Relaxed structures: F-43m LiZnP(110) on R-3m NaInSe2(10-14)

3 cells of LiZnP(110) on 2 of NaInSe2(10-14), with [1-10] along [1-210]; the film is strained by −1.1% and −2.9% in the plane and +1.0% along its normal. The learned potential PET-MAD placed the film on the substrate, for up to three pairs of terminations. DFT then relaxed up to 6 Å on each side of the interface, with the rest of the substrate held and the rest of the film rigid, and the same atoms of each slab alone.

The interface (16 In, 33 Li, 16 Na, 33 P, 32 Se and 33 Zn atoms), relaxed in r2SCAN+rVV10:
163
Lattice="3.9795 0 0 0 16.5758 0 0 0 57.6" pbc="T T F"
Se 0.006 5.413 6.991
Se 0.006 13.701 6.991
Na 1.995 3.137 7.204
Na 1.995 11.425 7.204
Se 3.978 0.827 7.32
Se 3.978 9.115 7.32
In 1.994 7.156 7.489
In 1.994 15.444 7.489
Na 0 5.081 10.023
Na 0 13.369 10.023
In 0.001 0.967 10.082
Se 1.989 7.309 10.139
In 0.001 9.255 10.082
Se 1.989 15.597 10.139
Se 1.99 2.865 10.188
Se 1.99 11.153 10.188
Se 0 0.954 12.87
Se 0 9.242 12.87
In 1.99 2.878 12.969
Na 1.99 7.022 12.969
In 1.99 11.166 12.969
Na 1.99 15.31 12.969
Se 0 4.801 13.068
Se 0 13.089 13.068
Se 1.99 2.865 15.738
Se 1.99 11.153 15.738
Na 0 0.645 15.837
In 0 4.789 15.837
Na 0 8.933 15.837
In 0 13.077 15.837
Se 1.99 6.712 15.936
Se 1.99 15 15.936
Se 0 4.776 18.607
Se 0 13.064 18.607
Na 1.99 2.556 18.705
In 1.99 6.699 18.705
Na 1.99 10.844 18.705
In 1.99 14.987 18.705
Se 0 0.335 18.804
Se 0 8.623 18.804
Se 1.99 6.687 21.475
Se 1.99 14.975 21.475
In 0 0.322 21.574
Na 0 4.466 21.574
In 0 8.61 21.574
Na 0 12.754 21.574
Se 1.99 2.246 21.672
Se 1.99 10.534 21.672
Se 0.001 0.299 24.257
In 1.991 2.226 24.357
Na 1.99 14.7 24.392
Se 0.002 4.196 24.549
Se 0.001 8.628 24.465
In 1.992 10.561 24.488
Na 1.992 6.331 24.59
Se 0.002 12.395 24.633
Se 1.992 2.029 27.001
Se 1.994 14.569 27.214
Na 0.003 0.017 27.28
In 0.003 3.865 27.301
Na 0.01 8.433 27.408
In 0.004 12.719 27.476
Se 1.993 10.767 27.618
Se 1.993 5.647 27.855
Li 1.994 14.757 29.749
Li 1.993 3.982 29.867
Li 1.994 9.403 29.875
P 0.004 2.419 30.036
P 0.004 13.235 30.141
P 0.004 7.939 30.16
Zn 1.994 6.704 30.252
Zn 1.994 1.298 30.425
Zn 1.994 12.096 30.491
P 1.994 16.12 32.027
Zn 0.005 3.717 32.11
P 1.995 5.082 32.115
Li 0.005 6.499 32.127
Zn 0.005 14.744 32.07
Li 0.005 0.965 32.161
Zn 0.005 9.176 32.159
P 1.995 10.537 32.22
Li 0.005 11.909 32.241
Li 1.995 14.798 34.144
Zn 1.995 0.948 34.177
P 0.005 2.315 34.163
Li 1.995 3.736 34.152
Zn 1.995 6.454 34.163
P 0.005 7.821 34.203
Li 1.995 9.204 34.214
Zn 1.995 11.996 34.183
P 0.005 13.4 34.157
Li 0.005 0.95 36.201
Zn 0.006 3.695 36.2
P 1.996 5.079 36.202
Li 0.005 6.475 36.201
Zn 0.006 9.22 36.2
P 1.996 10.605 36.202
Li 0.005 12 36.201
Zn 0.006 14.746 36.2
P 1.996 16.13 36.202
Zn 1.996 0.933 38.231
P 0.006 2.317 38.233
Li 1.994 3.712 38.232
Zn 1.996 6.458 38.231
P 0.006 7.842 38.233
Li 1.994 9.238 38.232
Zn 1.996 11.983 38.231
P 0.006 13.367 38.233
Li 1.994 14.763 38.232
Li 0.005 0.95 40.263
Zn 0.006 3.695 40.262
P 1.996 5.079 40.264
Li 0.005 6.475 40.263
Zn 0.006 9.22 40.262
P 1.996 10.605 40.264
Li 0.005 12 40.263
Zn 0.006 14.746 40.262
P 1.996 16.13 40.264
Zn 1.996 0.933 42.293
P 0.006 2.317 42.295
Li 1.994 3.712 42.294
Zn 1.996 6.458 42.293
P 0.006 7.842 42.295
Li 1.994 9.238 42.294
Zn 1.996 11.983 42.293
P 0.006 13.367 42.295
Li 1.994 14.763 42.294
Li 0.005 0.95 44.325
Zn 0.006 3.695 44.324
P 1.996 5.079 44.327
Li 0.005 6.475 44.325
Zn 0.006 9.22 44.324
P 1.996 10.605 44.327
Li 0.005 12 44.325
Zn 0.006 14.746 44.324
P 1.996 16.13 44.327
Zn 1.995 0.94 46.337
P 0.006 2.323 46.336
Li 1.996 3.717 46.346
Zn 1.995 6.465 46.337
P 0.006 7.848 46.336
Li 1.996 9.242 46.346
Zn 1.995 11.991 46.337
P 0.006 13.373 46.336
Li 1.996 14.767 46.346
Li 0.005 0.916 48.317
Li 0.005 6.441 48.317
Li 0.005 11.966 48.317
Zn 0.007 3.648 48.41
P 1.996 5.047 48.399
Zn 0.007 9.173 48.41
P 1.996 10.573 48.399
Zn 0.007 14.698 48.41
P 1.996 16.098 48.399
Zn 1.994 1.269 49.993
Zn 1.994 6.795 49.993
Zn 1.994 12.32 49.993
P 0.006 2.354 50.452
P 0.006 7.879 50.452
P 0.006 13.404 50.452
Li 1.993 3.82 50.639
Li 1.993 9.346 50.639
Li 1.993 14.871 50.639

The strained slab of F-43m LiZnP(110) alone (33 Li, 33 P and 33 Zn atoms), relaxed in r2SCAN+rVV10:
99
Lattice="3.9795 0 0 0 16.5758 0 0 0 34.56" pbc="T T F"
Li 1.996 3.843 6.859
Li 1.997 9.368 6.859
Li 1.996 14.893 6.859
P 0.007 2.344 7.062
P 0.007 7.869 7.062
P 0.007 13.394 7.061
Zn 1.996 1.277 7.556
Zn 1.997 6.802 7.557
Zn 1.997 12.328 7.556
Zn 0.007 3.653 9.105
P 1.997 5.049 9.14
Zn 0.007 9.179 9.105
P 1.997 10.574 9.14
Zn 0.007 14.704 9.105
P 1.997 16.099 9.14
Li 0.007 0.925 9.206
Li 0.007 6.45 9.207
Li 0.007 11.975 9.206
Zn 1.997 0.939 11.202
P 0.007 2.319 11.197
Li 1.997 3.722 11.188
Zn 1.997 6.464 11.202
P 0.007 7.845 11.197
Li 1.997 9.247 11.188
Zn 1.997 11.99 11.202
P 0.007 13.37 11.197
Li 1.997 14.772 11.188
Li 0.007 0.948 13.218
Zn 0.008 3.694 13.218
P 1.997 5.078 13.22
Li 0.007 6.473 13.218
Zn 0.008 9.219 13.218
P 1.997 10.603 13.22
Li 0.007 11.999 13.218
Zn 0.008 14.744 13.218
P 1.997 16.128 13.22
Zn 1.998 0.931 15.249
Li 1.996 3.711 15.249
Zn 1.998 6.456 15.249
Li 1.996 9.236 15.249
Zn 1.998 11.982 15.249
Li 1.996 14.761 15.249
P 0.008 2.315 15.251
P 0.008 7.84 15.251
P 0.008 13.366 15.251
Li 0.007 0.948 17.281
Zn 0.008 3.694 17.28
P 1.997 5.078 17.282
Li 0.007 6.473 17.281
Zn 0.008 9.219 17.28
P 1.997 10.603 17.282
Li 0.007 11.999 17.281
Zn 0.008 14.744 17.28
P 1.997 16.128 17.282
Zn 1.998 0.931 19.311
P 0.008 2.315 19.313
Li 1.996 3.711 19.312
Zn 1.998 6.456 19.311
P 0.008 7.84 19.313
Li 1.996 9.236 19.312
Zn 1.998 11.982 19.311
P 0.008 13.366 19.313
Li 1.996 14.761 19.312
Li 0.007 0.948 21.343
Zn 0.008 3.694 21.342
P 1.997 5.078 21.344
Li 0.007 6.473 21.343
Zn 0.008 9.219 21.342
P 1.997 10.603 21.344
Li 0.007 11.999 21.343
Zn 0.008 14.744 21.342
P 1.997 16.128 21.344
Zn 1.997 0.938 23.355
P 0.007 2.321 23.353
Li 1.998 3.715 23.363
Zn 1.997 6.463 23.355
P 0.007 7.846 23.353
Li 1.998 9.24 23.363
Zn 1.997 11.989 23.355
P 0.007 13.371 23.353
Li 1.998 14.766 23.363
Li 0.007 0.914 25.334
Li 0.007 6.439 25.334
Li 0.007 11.965 25.334
Zn 0.008 3.646 25.427
P 1.997 5.046 25.416
Zn 0.008 9.171 25.427
P 1.997 10.571 25.416
Zn 0.008 14.697 25.427
P 1.997 16.096 25.416
Zn 1.996 1.268 27.011
Zn 1.996 6.793 27.011
Zn 1.996 12.318 27.011
P 0.007 2.352 27.469
P 0.007 7.877 27.469
P 0.007 13.403 27.469
Li 1.995 3.819 27.656
Li 1.995 9.344 27.656
Li 1.995 14.869 27.656
